Relaxed point defects in CuAlTe2 (I-42d)

Each is one defect in a periodic cell, named by the atoms that it adds and removes. Nearby atoms may have rearranged, and its site needn't be the most stable one. Unless it was free, the lattice is the bulk crystal's, which may come from another functional.

Pd in place of one Al atom (Al11Cu12PdTe24, charge -2, atomic moments summing to 0.8 μB), loosely relaxed in r2SCAN:
48
Lattice="3.0211 -9.0632 -6.0031 3.0211 9.0632 -6.0031 9.0632 -3.0211 6.0031" pbc="T T T"
Cu 6.084 -3.048 -9.05
Al 9.032 -0.065 -9.009
Cu 5.988 3.022 -9.034
Te 7.487 -1.534 -7.574
Te 4.528 -4.469 -7.515
Te 4.581 1.522 -7.549
Cu 8.972 -2.964 -6.067
Al 6.054 -6.042 -6.027
Cu 3.01 -3.017 -5.983
Cu 15.082 -3.012 -5.966
Pd 6.05 -0.005 -5.964
Al 12.028 0.005 -6.014
Cu 3.098 2.958 -6.046
Cu 9.071 3.02 -5.95
Al 6.054 5.999 -6.003
Te 4.498 -7.535 -4.512
Te 7.562 -4.502 -4.51
Te 13.617 -4.533 -4.488
Te 4.422 -1.533 -4.482
Te 10.472 -1.507 -4.531
Te 7.655 1.523 -4.473
Te 4.522 4.478 -4.503
Cu 9.039 -6.014 -3.012
Al 5.928 -2.998 -3.023
Al 12.085 -2.947 -2.998
Cu 2.999 -0.061 -2.97
Cu 9.077 0.033 -2.98
Al 6.148 2.982 -3.019
Al 12.087 3.013 -2.989
Cu 9.062 6.042 -3
Te 10.568 -10.607 -1.497
Te 7.525 -7.503 -1.528
Te 4.525 -4.631 -1.491
Te 10.574 -4.566 -1.517
Te 7.552 -1.487 -1.525
Te 4.537 1.469 -1.527
Te 10.601 1.452 -1.465
Te 7.542 4.619 -1.466
Te 1.484 -1.48 -1.447
Al 9.073 -3.013 -0.009
Cu 6.059 0.002 -0.032
Al 9.065 3.041 -0.009
Te 10.577 -7.552 1.47
Te 7.529 -4.518 1.512
Te 4.6 -1.518 1.465
Te 10.639 -1.511 1.505
Te 7.501 1.52 1.494
Al 9.073 0.006 2.994

Pd in place of one Al atom (Al11Cu12PdTe24, atomic moments summing to 0.8 μB), loosely relaxed in r2SCAN:
48
Lattice="3.0211 -9.0632 -6.0031 3.0211 9.0632 -6.0031 9.0632 -3.0211 6.0031" pbc="T T T"
Cu 6.048 -3.08 -9.058
Al 9.017 -0.047 -8.981
Cu 6.013 3.005 -9.01
Te 7.446 -1.599 -7.564
Te 4.521 -4.488 -7.507
Te 4.577 1.52 -7.531
Al 6.049 -6.048 -6.009
Cu 3.028 -3.018 -5.965
Cu 8.982 -2.968 -6.042
Pd 6.109 0.041 -5.983
Al 12.061 -0.011 -6.011
Cu 3.067 2.972 -6.043
Cu 9.067 3.017 -5.974
Al 6.058 6.03 -5.992
Cu 3.02 9.059 -6.001
Te 4.483 -7.555 -4.508
Te 7.585 -4.517 -4.499
Te 13.645 -4.54 -4.511
Te 4.479 -1.506 -4.534
Te 10.488 -1.505 -4.51
Te 4.51 4.485 -4.517
Te 7.633 1.568 -4.438
Cu 9.044 -6.04 -3.002
Al 5.992 -3 -3.009
Al 12.088 -3.007 -3.003
Cu 3.041 -0.038 -3.008
Cu 9.069 0.024 -2.985
Al 6.105 3.033 -2.964
Te 10.575 -10.625 -1.502
Te 7.531 -7.516 -1.505
Te 4.527 -4.602 -1.495
Te 10.574 -4.591 -1.508
Te 1.527 -1.463 -1.491
Te 7.554 -1.468 -1.504
Te 4.541 1.463 -1.513
Te 10.589 1.459 -1.48
Te 7.552 4.647 -1.458
Al 9.074 -3.025 -0.001
Cu 6.042 -0.008 -0.009
Al 9.05 3.036 0.015
Te 10.616 -7.566 1.495
Te 7.519 -4.529 1.513
Te 4.586 -1.508 1.505
Te 10.639 -1.51 1.497
Te 7.495 1.507 1.5
Al 9.078 -6.043 3.013
Cu 6.046 -3.023 2.996
Al 9.063 -0.002 3

Pd in place of one Al atom (Al11Cu12PdTe24, charge +2, atomic moments summing to 0.7 μB), loosely relaxed in r2SCAN:
48
Lattice="3.0211 -9.0632 -6.0031 3.0211 9.0632 -6.0031 9.0632 -3.0211 6.0031" pbc="T T T"
Cu 6.048 -3.055 -9.007
Al 9.052 -0.036 -8.964
Cu 6.03 3.006 -8.997
Te 4.529 -4.484 -7.486
Te 7.526 -1.625 -7.498
Te 4.554 1.592 -7.486
Al 6.044 -6.061 -5.987
Cu 3.01 -3.026 -5.971
Cu 9.047 -3.033 -6.015
Pd 6.041 -0.015 -6.018
Al 12.084 -0.027 -6.009
Cu 9.062 3.008 -5.999
Te 4.474 -7.579 -4.484
Te 7.605 -4.534 -4.493
Te 13.67 -4.525 -4.498
Te 4.457 -1.505 -4.536
Te 10.506 -1.515 -4.503
Te 7.603 1.521 -4.529
Te 4.486 4.522 -4.518
Cu 9.063 -6.047 -2.999
Al 6.034 -3.004 -3.008
Al 12.103 -3.009 -2.973
Cu 3.024 -0.02 -3.021
Cu 9.052 0.032 -3.033
Al 6.057 3.023 -2.989
Te 10.582 -10.636 -1.51
Te 7.557 -7.51 -1.493
Te 4.523 -4.586 -1.501
Te 10.574 -4.59 -1.499
Te 1.523 -1.449 -1.517
Te 7.553 -1.441 -1.515
Te 4.531 1.448 -1.512
Te 10.558 1.468 -1.519
Te 7.565 4.607 -1.5
Al 3.037 -3.002 0.012
Al 9.059 -3.018 -0.009
Cu 0.007 -0.003 -0.005
Cu 6.043 -0.002 -0.012
Cu 12.075 0.002 -0.023
Al 9.053 3.036 0.037
Te 10.635 -7.577 1.511
Te 7.49 -4.529 1.498
Te 4.601 -1.499 1.509
Te 10.631 -1.506 1.49
Te 7.493 1.506 1.503
Al 9.068 -6.036 2.997
Cu 6.046 -3.022 2.993
Al 9.059 0.007 3.009

Fe in place of one Al atom (Al11Cu12FeTe24, charge -1, atomic moments summing to 3.6 μB), relaxed in r2SCAN:
48
Lattice="3.0211 -9.0632 -6.0031 3.0211 9.0632 -6.0031 9.0632 -3.0211 6.0031" pbc="T T T"
Cu 6.037 -0.006 -11.99
Cu 6.066 -3.024 -9.005
Al 9.055 -0.047 -9
Cu 6.019 3.014 -9.006
Te 4.53 -4.479 -7.498
Te 7.545 -1.55 -7.515
Te 4.531 1.547 -7.514
Al 6.046 -6.05 -6.005
Cu 3.02 -3.005 -5.981
Cu 9.038 -3.016 -6.018
Fe 6.036 -0.005 -6.009
Al 12.072 0.001 -6.007
Cu 3.034 3.01 -6.017
Cu 9.064 2.994 -5.981
Al 6.045 6.02 -6.001
Te 4.49 -7.556 -4.497
Te 7.59 -4.53 -4.498
Te 13.634 -4.53 -4.485
Te 4.494 -1.509 -4.493
Te 10.507 -1.505 -4.518
Te 7.59 1.496 -4.499
Te 4.49 4.514 -4.499
Cu 9.066 -6.037 -3.002
Al 6 -3.019 -3.008
Al 12.085 -2.974 -2.995
Cu 3.019 -0.031 -2.999
Cu 9.067 0.025 -2.998
Al 6.082 3.003 -3.017
Al 12.088 3.017 -2.997
Cu 9.063 6.038 -3.002
Te 10.575 -10.621 -1.5
Te 7.552 -7.513 -1.516
Te 4.531 -4.601 -1.493
Te 10.577 -4.57 -1.507
Te 1.506 -1.472 -1.485
Te 7.559 -1.473 -1.511
Te 4.531 1.465 -1.513
Te 10.578 1.47 -1.489
Te 7.551 4.586 -1.492
Al 9.061 -3.025 -0.005
Cu 6.054 0.001 -0.018
Al 9.068 3.036 0.001
Te 10.614 -7.551 1.494
Te 7.508 -4.539 1.504
Te 4.595 -1.515 1.479
Te 10.62 -1.514 1.502
Te 7.51 1.511 1.496
Al 9.07 0.001 3.004

Fe in place of one Al atom (Al11Cu12FeTe24, charge +1, atomic moments summing to 3.6 μB), relaxed in r2SCAN:
48
Lattice="3.0211 -9.0632 -6.0031 3.0211 9.0632 -6.0031 9.0632 -3.0211 6.0031" pbc="T T T"
Cu 6.046 -3.034 -9.007
Al 9.06 -0.016 -8.988
Cu 6.028 3.014 -9.008
Te 4.533 -4.479 -7.492
Te 7.532 -1.564 -7.499
Te 4.547 1.562 -7.496
Al 6.042 -6.055 -5.993
Cu 9.049 -3.032 -6.007
Fe 6.037 -0.005 -6.004
Al 12.09 -0.007 -6
Cu 9.068 3.004 -6
Al 6.049 6.041 -5.992
Te 4.475 -7.566 -4.499
Te 7.601 -4.534 -4.498
Te 13.655 -4.524 -4.502
Te 4.496 -1.506 -4.523
Te 10.515 -1.512 -4.511
Te 7.586 1.505 -4.528
Te 4.485 4.523 -4.505
Cu 9.067 -6.049 -3.009
Al 6.027 -3.023 -2.992
Al 12.087 -3.01 -2.987
Cu 3.019 -0.015 -3.015
Cu 9.057 0.011 -3.015
Al 6.054 3.014 -2.992
Te 10.575 -10.631 -1.507
Te 7.564 -7.506 -1.504
Te 4.525 -4.593 -1.497
Te 10.566 -4.583 -1.507
Te 1.523 -1.461 -1.505
Te 7.555 -1.457 -1.508
Te 4.529 1.449 -1.509
Te 10.562 1.467 -1.513
Te 7.56 4.592 -1.5
Cu 12.074 -6.035 0.014
Al 9.057 -3.025 0.004
Cu 0.005 -0.005 -0.007
Cu 6.041 -0.008 -0.008
Cu 12.08 0.011 -0.013
Al 9.061 3.027 0.022
Te 10.629 -7.551 1.505
Te 7.496 -4.541 1.502
Te 4.591 -1.507 1.503
Te 10.628 -1.508 1.492
Te 7.5 1.5 1.496
Al 9.068 -6.038 3.009
Cu 6.043 -3.026 2.996
Al 9.066 0.002 3.013

Fe in place of one Al atom (Al11Cu12FeTe24, charge -3, atomic moments summing to 3.2 μB), relaxed in r2SCAN:
48
Lattice="3.0211 -9.0632 -6.0031 3.0211 9.0632 -6.0031 9.0632 -3.0211 6.0031" pbc="T T T"
Cu 6.052 -0.014 -11.92
Cu 6.044 -3.077 -8.976
Al 9.046 -0.068 -8.957
Te 4.462 -4.58 -7.573
Te 7.509 -1.553 -7.509
Te 4.579 1.543 -7.541
Cu 3.087 3.034 -6.11
Al 6.03 -6.041 -6.042
Cu 3.048 -3.044 -6.012
Cu 9.019 -3.01 -6.048
Fe 6.031 -0.002 -6.024
Al 12.024 -0.053 -5.901
Cu 9.09 3.014 -5.928
Te 4.527 -7.545 -4.479
Te 7.574 -4.539 -4.506
Te 13.628 -4.55 -4.463
Te 4.514 -1.529 -4.541
Te 7.581 1.483 -4.534
Te 4.499 4.519 -4.516
Te 10.403 -1.514 -4.443
Al 6.112 2.996 -3.055
Cu 3.002 -6.032 -3.018
Cu 9.048 -6.02 -2.99
Al 5.98 -3.009 -3.028
Al 12.099 -2.937 -3.001
Cu 3.076 -0.089 -3.005
Cu 8.993 0.053 -2.951
Al 12.087 3.03 -2.98
Te 7.566 -7.529 -1.473
Te 4.543 -4.607 -1.477
Te 10.596 -4.574 -1.522
Te 1.517 -1.458 -1.463
Te 7.542 -1.488 -1.464
Te 4.535 1.48 -1.54
Te 10.548 1.505 -1.478
Te 7.537 4.629 -1.543
Te 10.513 -10.635 -1.349
Al 3.048 -3.033 0.016
Al 9.132 -3.005 0.005
Cu 6.064 0.061 -0.015
Al 9.02 3.098 -0.009
Te 10.802 -1.564 1.42
Te 10.594 -7.53 1.502
Te 7.543 -4.486 1.526
Te 4.613 -1.473 1.478
Te 7.5 1.597 1.472
Al 8.985 -0.191 2.858
Cu 6.063 -2.966 3.016

Fe in place of one Al atom (Al11Cu12FeTe24, charge -2, atomic moments summing to 2.8 μB), relaxed in r2SCAN:
48
Lattice="3.0211 -9.0632 -6.0031 3.0211 9.0632 -6.0031 9.0632 -3.0211 6.0031" pbc="T T T"
Cu 6.035 -0.005 -11.98
Cu 6.093 -3.024 -8.998
Al 9.033 -0.079 -8.987
Cu 5.995 3.005 -8.998
Te 4.532 -4.479 -7.501
Te 7.524 -1.538 -7.493
Te 4.549 1.537 -7.485
Al 6.049 -6.049 -6.001
Cu 3.027 -3.007 -5.969
Cu 9.027 -3.006 -6.043
Fe 6.033 -0.004 -6.006
Al 12.049 0 -6.003
Cu 3.043 3.004 -6.035
Cu 9.055 2.99 -5.961
Al 6.049 6.007 -6
Te 4.492 -7.551 -4.491
Te 7.584 -4.518 -4.495
Te 13.634 -4.535 -4.476
Te 4.495 -1.494 -4.521
Te 10.495 -1.514 -4.519
Te 7.586 1.472 -4.523
Te 4.502 4.501 -4.497
Cu 9.06 -6.028 -2.995
Al 5.962 -3 -3.022
Al 12.106 -2.94 -2.982
Cu 3.028 -0.045 -3.002
Cu 9.064 0.038 -3.007
Al 6.122 2.982 -3.034
Al 12.09 3.014 -2.997
Te 10.572 -10.616 -1.497
Te 7.539 -7.515 -1.519
Te 4.528 -4.612 -1.493
Te 10.587 -4.564 -1.509
Te 1.506 -1.474 -1.478
Te 7.561 -1.478 -1.518
Te 4.532 1.473 -1.517
Te 10.58 1.47 -1.486
Te 7.552 4.59 -1.488
Al 9.07 -3.019 -0.008
Cu 6.059 0.004 -0.025
Al 9.074 3.044 -0.006
Te 10.604 -7.557 1.486
Te 7.517 -4.534 1.501
Te 4.598 -1.517 1.471
Te 10.625 -1.507 1.507
Te 7.51 1.518 1.497
Cu 6.044 -3.024 3
Al 9.073 0.004 3.004

Fe in place of one Al atom (Al11Cu12FeTe24, atomic moments summing to 4.4 μB), relaxed in r2SCAN:
48
Lattice="3.0211 -9.0632 -6.0031 3.0211 9.0632 -6.0031 9.0632 -3.0211 6.0031" pbc="T T T"
Cu 6.052 -3.029 -8.999
Al 9.058 -0.023 -9
Cu 6.029 3.016 -9.003
Te 4.529 -4.484 -7.491
Te 7.546 -1.559 -7.496
Te 4.532 1.56 -7.494
Al 6.044 -6.055 -6.003
Cu 3.011 -3.013 -5.985
Cu 9.054 -3.028 -6.004
Fe 6.036 -0.004 -6.011
Cu 9.071 3.002 -5.994
Al 6.048 6.036 -6.002
Cu 3.025 9.057 -6.002
Te 4.481 -7.561 -4.498
Te 7.598 -4.539 -4.499
Te 13.647 -4.529 -4.496
Te 4.497 -1.505 -4.514
Te 10.519 -1.504 -4.51
Te 7.587 1.498 -4.521
Te 4.488 4.529 -4.501
Cu 9.068 -6.043 -3.002
Al 6.026 -3.026 -3.006
Al 12.087 -3.002 -2.996
Cu 3.019 -0.02 -3.005
Cu 9.06 0.014 -3.003
Al 6.058 3.011 -3.008
Te 10.579 -10.626 -1.504
Te 7.558 -7.513 -1.509
Te 4.531 -4.59 -1.496
Te 10.573 -4.574 -1.504
Te 1.513 -1.472 -1.501
Te 7.548 -1.465 -1.507
Te 4.534 1.456 -1.509
Te 10.569 1.472 -1.505
Te 7.555 4.582 -1.501
Al 9.064 -9.068 -0.008
Al 9.056 -3.024 -0.005
Cu 6.045 -0.003 -0.002
Cu 12.081 0.009 -0.005
Al 9.062 3.029 0.01
Te 10.62 -7.557 1.504
Te 7.499 -4.535 1.504
Te 4.585 -1.513 1.497
Te 10.621 -1.515 1.496
Te 7.506 1.507 1.5
Al 9.065 -6.042 2.998
Cu 6.042 -3.023 3.002
Al 9.067 0.001 3.004

Cr in place of one Al atom (Al11CrCu12Te24, charge +3, atomic moments summing to 3.4 μB), relaxed in r2SCAN:
48
Lattice="3.0211 -9.0632 -6.0031 3.0211 9.0632 -6.0031 9.0632 -3.0211 6.0031" pbc="T T T"
Cu 6.042 -3.035 -9.019
Al 9.072 -0.011 -9
Te 4.541 -4.466 -7.495
Te 7.584 -1.609 -7.523
Te 4.521 1.616 -7.506
Al 6.046 -6.051 -5.984
Cu 9.073 -3.047 -6.01
Cr 6.037 -0.016 -6.025
Al 12.084 0.001 -5.995
Al 6.053 6.038 -5.988
Te 4.466 -7.564 -4.502
Te 7.616 -4.53 -4.499
Te 13.656 -4.517 -4.498
Te 4.466 -1.522 -4.49
Te 10.501 -1.514 -4.512
Te 7.609 1.514 -4.518
Te 4.474 4.523 -4.507
Cu 3.014 -6.04 -3.013
Cu 9.07 -6.045 -3.015
Al 6.038 -3.027 -2.981
Al 12.084 -2.998 -2.979
Cu 3.004 -0.022 -3.003
Cu 9.05 0.007 -3.021
Al 6.04 3.015 -2.987
Al 12.088 3.018 -2.985
Te 10.566 -10.639 -1.505
Te 7.562 -7.492 -1.511
Te 4.523 -4.602 -1.5
Te 10.569 -4.591 -1.503
Te 1.513 -1.456 -1.494
Te 7.562 -1.45 -1.507
Te 4.52 1.439 -1.509
Te 10.55 1.449 -1.514
Te 7.563 4.59 -1.514
Cu 6.048 -6.051 -0.003
Cu 12.078 -6.041 0.005
Al 9.06 -3.024 0.013
Cu 6.048 -0.003 -0.017
Cu 12.059 0.015 -0.001
Al 9.066 3.028 0.024
Cu 12.082 6.035 -0.005
Te 10.639 -7.549 1.504
Te 7.487 -4.548 1.507
Te 4.613 -1.503 1.487
Te 10.632 -1.51 1.504
Te 7.491 1.499 1.497
Cu 6.044 -3.023 2.994
Al 9.069 0.004 3.023

Cr in place of one Al atom (Al11CrCu12Te24, charge +1, atomic moments summing to 1.8 μB), relaxed in r2SCAN:
48
Lattice="3.0211 -9.0632 -6.0031 3.0211 9.0632 -6.0031 9.0632 -3.0211 6.0031" pbc="T T T"
Cu 6.049 -3.027 -9.01
Te 4.542 -4.474 -7.494
Te 7.597 -1.593 -7.524
Te 4.526 1.612 -7.518
Al 6.051 -6.049 -5.998
Cu 3.024 -3 -5.998
Cu 9.082 -3.042 -6.009
Cr 6.046 -0.011 -6.047
Te 4.484 -7.562 -4.499
Te 7.612 -4.53 -4.502
Te 13.658 -4.515 -4.505
Te 4.492 -1.503 -4.496
Te 10.524 -1.493 -4.526
Te 7.597 1.517 -4.524
Te 4.495 4.547 -4.516
Al 6.068 -9.076 -3.013
Cu 3.024 -6.028 -3.018
Cu 9.079 -6.04 -3.012
Al 6.055 -3.02 -2.996
Al 12.093 -2.993 -3.008
Cu 3.017 -0.004 -3.007
Cu 9.07 0.027 -3.025
Al 6.047 3.031 -3.002
Te 10.591 -10.623 -1.519
Te 7.567 -7.5 -1.512
Te 4.535 -4.579 -1.504
Te 10.585 -4.568 -1.515
Te 1.518 -1.454 -1.512
Te 7.568 -1.444 -1.515
Te 4.537 1.463 -1.515
Te 10.57 1.479 -1.523
Te 7.573 4.589 -1.517
Al 9.082 -9.064 -0.022
Cu 6.054 -6.049 -0.005
Al 3.04 -3.002 -0.006
Al 9.068 -3.014 -0.014
Cu 0.01 0.004 -0.008
Cu 6.057 0.011 -0.021
Cu 12.075 0.033 -0.007
Al 9.069 3.037 0.009
Te 10.64 -7.543 1.491
Te 7.504 -4.528 1.492
Te 4.613 -1.499 1.481
Te 10.635 -1.502 1.488
Te 7.513 1.515 1.489
Al 9.075 -6.032 2.989
Cu 6.054 -3.015 2.988
Al 9.075 0.014 2.997

Cr in place of one Al atom (Al11CrCu12Te24, charge -1, atomic moments summing to 3.2 μB), relaxed in r2SCAN:
48
Lattice="3.0211 -9.0632 -6.0031 3.0211 9.0632 -6.0031 9.0632 -3.0211 6.0031" pbc="T T T"
Cu 6.054 -3.056 -9.046
Al 9.057 -0.035 -9.02
Te 7.532 -1.568 -7.588
Te 4.544 1.555 -7.573
Te 4.529 -4.48 -7.509
Al 6.05 -6.045 -6.015
Cu 9.001 -2.99 -6.031
Cu 15.091 -3.022 -5.979
Cr 6.056 0.003 -5.975
Al 12.053 -0.003 -6.01
Cu 3.073 2.986 -6.025
Al 6.052 6.017 -5.999
Te 4.49 -7.544 -4.51
Te 7.579 -4.52 -4.498
Te 13.625 -4.536 -4.495
Te 4.43 -1.563 -4.451
Te 10.486 -1.507 -4.519
Te 4.51 4.494 -4.504
Te 7.66 1.564 -4.441
Cu 3.003 -6.025 -3.03
Cu 9.059 -6.035 -3.01
Al 5.981 -3.022 -2.991
Al 12.072 -2.986 -3.01
Cu 3.003 -0.03 -2.971
Cu 9.076 0.017 -2.973
Al 6.101 3.013 -2.989
Al 12.089 3.014 -2.989
Cu 9.062 6.042 -2.998
Te 10.573 -10.616 -1.499
Te 7.543 -7.509 -1.52
Te 4.533 -4.619 -1.481
Te 10.575 -4.575 -1.51
Te 1.494 -1.475 -1.462
Te 7.558 -1.481 -1.507
Te 4.537 1.465 -1.512
Te 10.592 1.456 -1.471
Te 7.55 4.611 -1.468
Cu 12.074 -6.051 0.009
Cu 6.073 -6.042 0.032
Al 9.074 -3.021 0
Cu 6.056 -0.002 -0.02
Al 9.063 3.03 0
Te 10.594 -7.552 1.479
Te 7.525 -4.521 1.518
Te 4.6 -1.515 1.478
Te 10.637 -1.512 1.503
Te 7.506 1.508 1.496
Al 9.072 -0.002 2.999

Cr in place of one Al atom (Al11CrCu12Te24, charge -3, atomic moments summing to 3.4 μB), relaxed in r2SCAN:
48
Lattice="3.0211 -9.0632 -6.0031 3.0211 9.0632 -6.0031 9.0632 -3.0211 6.0031" pbc="T T T"
Cu 6.108 -3.028 -9.061
Al 9.068 -0.093 -9.008
Te 4.566 -4.472 -7.569
Te 7.594 -1.604 -7.552
Te 4.506 1.612 -7.541
Al 6.026 -6.048 -6.016
Cu 9.068 -3.011 -6.013
Cr 6.066 0.009 -5.988
Cu 3.054 2.992 -5.964
Te 4.501 -7.586 -4.507
Te 7.566 -4.515 -4.512
Te 13.61 -4.505 -4.451
Te 4.409 -1.527 -4.47
Te 10.484 -1.465 -4.506
Te 4.548 4.494 -4.502
Te 7.671 1.564 -4.441
Al 12.015 2.824 -3.119
Cu 3.03 -6.06 -3.025
Cu 8.984 -6.017 -2.953
Al 5.945 -3.002 -3.04
Al 12.078 -2.914 -2.984
Al 6.142 3.013 -2.994
Cu 2.961 -0.076 -2.934
Cu 9.109 0.087 -2.945
Te 7.538 -1.441 -1.58
Te 10.574 -10.626 -1.506
Te 7.517 -7.528 -1.472
Te 4.545 -4.623 -1.497
Te 10.543 -4.523 -1.515
Te 1.421 -1.571 -1.516
Te 4.52 1.478 -1.523
Te 7.598 4.581 -1.438
Te 10.542 1.461 -1.323
Cu 12.121 -6.003 -0.076
Al 9.071 -9.057 0.012
Al 3.02 -3.052 -0.036
Al 9.025 -2.952 -0.014
Cu 6.05 0.004 -0.04
Cu 12.072 6.003 0.004
Cu 6.075 -6.005 0.067
Al 9.051 2.993 0.096
Te 10.757 -7.595 1.375
Te 4.611 -1.539 1.448
Te 7.549 -4.463 1.491
Te 10.634 -1.522 1.526
Te 7.418 1.518 1.558
Cu 6.047 -3.024 2.997
Al 9.057 0.003 2.981

Cr in place of one Al atom (Al11CrCu12Te24, charge -2, atomic moments summing to 3.8 μB), relaxed in r2SCAN:
48
Lattice="3.0211 -9.0632 -6.0031 3.0211 9.0632 -6.0031 9.0632 -3.0211 6.0031" pbc="T T T"
Cu 6.021 0.004 -11.963
Cu 6.072 -3.051 -9.041
Al 9.047 -0.081 -9.002
Cu 6.002 3.031 -9.027
Te 7.574 -1.608 -7.569
Te 4.498 1.591 -7.554
Te 4.531 -4.477 -7.507
Al 6.048 -6.051 -6.01
Cu 3.013 -3.018 -5.988
Cu 9.032 -3.02 -6.031
Cr 6.051 -0.003 -5.992
Al 12.033 0 -6.006
Cu 3.043 3 -6.017
Cu 9.082 3.01 -5.964
Al 6.055 6.003 -6.002
Te 4.497 -7.549 -4.49
Te 7.577 -4.521 -4.502
Te 13.619 -4.528 -4.471
Te 4.424 -1.545 -4.452
Te 10.475 -1.512 -4.529
Te 4.515 4.487 -4.507
Te 7.671 1.526 -4.447
Cu 9.056 -6.028 -3.004
Al 5.958 -3.016 -3.015
Al 12.08 -2.94 -2.994
Cu 2.999 -0.037 -2.961
Cu 9.099 0.025 -2.964
Al 6.135 2.997 -3.024
Al 12.089 3.018 -2.993
Te 10.567 -10.612 -1.491
Te 7.535 -7.513 -1.529
Te 4.531 -4.63 -1.487
Te 10.58 -4.564 -1.514
Te 7.562 -1.485 -1.523
Te 4.538 1.477 -1.524
Te 10.596 1.478 -1.465
Te 7.564 4.595 -1.477
Te 1.485 -1.478 -1.449
Al 9.076 -3.014 -0.007
Cu 6.064 0.007 -0.038
Al 9.074 3.043 -0.003
Te 10.584 -7.549 1.468
Te 7.528 -4.518 1.506
Te 4.612 -1.513 1.455
Te 10.632 -1.51 1.513
Te 7.508 1.516 1.493
Cu 6.043 -3.018 2.998
Al 9.069 0.002 3.003

Cr in place of one Al atom (Al11CrCu12Te24, atomic moments summing to 2.5 μB), relaxed in r2SCAN:
48
Lattice="3.0211 -9.0632 -6.0031 3.0211 9.0632 -6.0031 9.0632 -3.0211 6.0031" pbc="T T T"
Cu 6.054 -3.034 -9.021
Al 9.059 -0.022 -8.991
Cu 6.038 3.017 -9.001
Te 4.536 -4.49 -7.516
Te 7.534 -1.576 -7.523
Te 4.533 1.56 -7.515
Al 6.052 -6.054 -6.018
Cu 9.038 -3.012 -6.017
Al 12.076 -0.015 -6.015
Cu 3.037 3.043 -6.029
Cr 6.075 0.031 -5.941
Te 4.492 -7.555 -4.501
Te 7.598 -4.536 -4.51
Te 13.655 -4.519 -4.504
Te 4.441 -1.567 -4.547
Te 10.506 -1.507 -4.515
Te 7.678 1.607 -4.495
Te 4.504 4.54 -4.518
Cu 9.071 -6.042 -3.022
Al 6.023 -3.011 -3.027
Al 12.086 -3.002 -3.003
Cu 3.043 -0.009 -3.035
Cu 9.08 0.031 -3.009
Al 6.086 3.048 -3.009
Te 10.586 -10.622 -1.509
Te 7.568 -7.505 -1.514
Te 4.543 -4.581 -1.503
Te 10.577 -4.587 -1.518
Te 1.535 -1.45 -1.514
Te 7.555 -1.449 -1.529
Te 4.551 1.47 -1.533
Te 10.583 1.493 -1.508
Te 7.563 4.618 -1.489
Cu 12.051 -6.089 -0.006
Cu 6.111 -5.995 -0.012
Al 3.045 -3.009 -0.006
Al 9.084 -3 -0.03
Cu 0.016 0.001 -0.004
Cu 6.053 0.01 -0.021
Al 9.069 3.046 0.005
Te 10.612 -7.582 1.5
Te 7.543 -4.492 1.497
Te 4.601 -1.494 1.492
Te 10.642 -1.492 1.479
Te 7.516 1.514 1.485
Al 9.085 -6.027 2.988
Cu 6.05 -3.013 2.992
Al 9.071 0.001 2.99
